Relaxed point defects in NaLi2Ni2O4 (C2/m)

Each is one defect in a periodic cell, named by the atoms that it adds and removes. Nearby atoms may have rearranged, and its site needn't be the most stable one. Unless it was free, the lattice is the bulk crystal's, which may come from another functional.

One O vacancy (Li24Na12Ni24O47), relaxed in r2SCAN+U:
107
Lattice="-6.5051 2.7405 -6.8084 -0.0387 -11.019 0.0141 -8.7408 -15.1904 6.5465" pbc="T T T"
Na -6.492 -2.751 -6.742
O -7.989 -9.621 -5.48
O -7.953 -6.913 -5.54
O -7.966 -4.087 -5.488
O -7.917 -1.43 -5.508
O -5.207 -8.278 -4.875
O -5.27 -5.414 -4.739
O -5.105 -2.803 -4.666
O -5.258 -0.087 -4.727
Li -6.477 -9.668 -4.326
Li -6.51 -6.888 -4.324
Li -6.533 -4.115 -4.26
Li -6.509 -1.387 -4.254
Li -5.064 -8.269 -2.881
Li -5.086 -11.045 -2.774
Li -10.229 -9.679 -2.764
Li -10.201 -6.905 -2.805
Li -5.107 -5.528 -2.771
Li -10.238 -15.195 -2.747
Li -10.233 -12.437 -2.707
Li -5.058 -2.751 -2.708
O -11.551 -16.588 -2.396
O -6.444 -9.608 -2.353
O -11.576 -8.25 -2.399
O -6.385 -6.925 -2.361
O -11.523 -13.8 -2.255
O -6.406 -12.438 -2.276
O -11.505 -11.067 -2.26
O -6.424 -4.099 -2.293
Ni -12.76 -17.939 -1.919
Ni -7.624 -11.036 -1.914
Ni -7.605 -8.28 -1.923
Ni -7.604 -5.537 -1.93
Ni -12.709 -15.201 -1.838
Ni -7.627 -13.799 -1.846
Ni -12.71 -9.665 -1.844
Ni -2.565 -6.901 -1.812
Ni -2.541 -4.147 -1.755
Ni -2.518 -1.39 -1.766
Ni -12.64 -12.434 -1.66
Ni -2.541 -9.657 -1.738
O -8.764 -6.96 -1.576
O -8.818 -15.177 -1.498
O -8.774 -12.468 -1.485
O -8.802 -9.629 -1.536
O -3.719 -8.333 -1.507
O -3.756 -5.512 -1.454
O -3.75 -11.014 -1.415
O -3.682 -2.818 -1.419
O -13.8 -13.825 -1.129
O -13.778 -11.041 -1.114
Na -10.036 -10.971 -0.252
Na -10.18 -16.572 -0.202
Na -10.082 -13.881 -0.22
Na -5.137 -9.662 -0.189
Na -10.13 -8.259 -0.232
Na -5.114 -6.911 -0.162
Na -5.102 -12.421 -0.108
Na -5.074 -4.163 -0.104
Na -0.191 -11.02 0.028
Na -0.192 -8.183 -0.005
Na -0.147 -2.812 0.011
Ni -13.054 -21.998 0.821
Ni -12.981 -13.951 0.804
O -11.571 -20.67 0.971
O -11.472 -17.967 1.12
O -11.465 -15.122 1.068
O -6.464 -8.329 1.122
O -6.498 -16.513 1.226
O -6.452 -13.822 1.192
O -6.519 -11.005 1.152
Ni -12.71 -19.32 1.416
Ni -12.664 -16.55 1.485
Ni -7.66 -9.682 1.504
Ni -7.638 -17.944 1.611
Ni -7.628 -15.191 1.608
Ni -7.638 -12.436 1.566
Ni -2.624 -13.786 1.715
Ni -2.629 -11.029 1.651
Ni -2.616 -8.265 1.671
Ni -2.615 -5.515 1.659
O -8.909 -11.062 1.939
O -8.829 -19.37 1.998
O -8.797 -13.857 2.04
O -3.799 -9.699 2.038
O -8.8 -16.553 2.13
O -3.805 -15.208 2.124
O -3.847 -12.394 2.093
O -3.836 -6.878 2.073
Li -10.248 -20.692 2.339
Li -10.144 -17.908 2.432
Li -10.185 -15.235 2.42
Li -5.119 -8.268 2.445
Li -5.136 -13.794 2.547
Li -9.999 -12.486 2.536
Li -5.145 -11.045 2.457
Li -5.158 -16.558 2.579
Li -8.773 -22.039 3.974
Li -8.758 -19.331 3.967
Li -8.653 -16.605 4.105
Li -8.599 -13.808 4.126
O -10.129 -20.666 4.347
O -10.043 -23.48 4.411
O -10.031 -17.975 4.41
O -10.038 -15.15 4.444
O -7.449 -22.032 5.296
O -7.39 -19.355 5.265
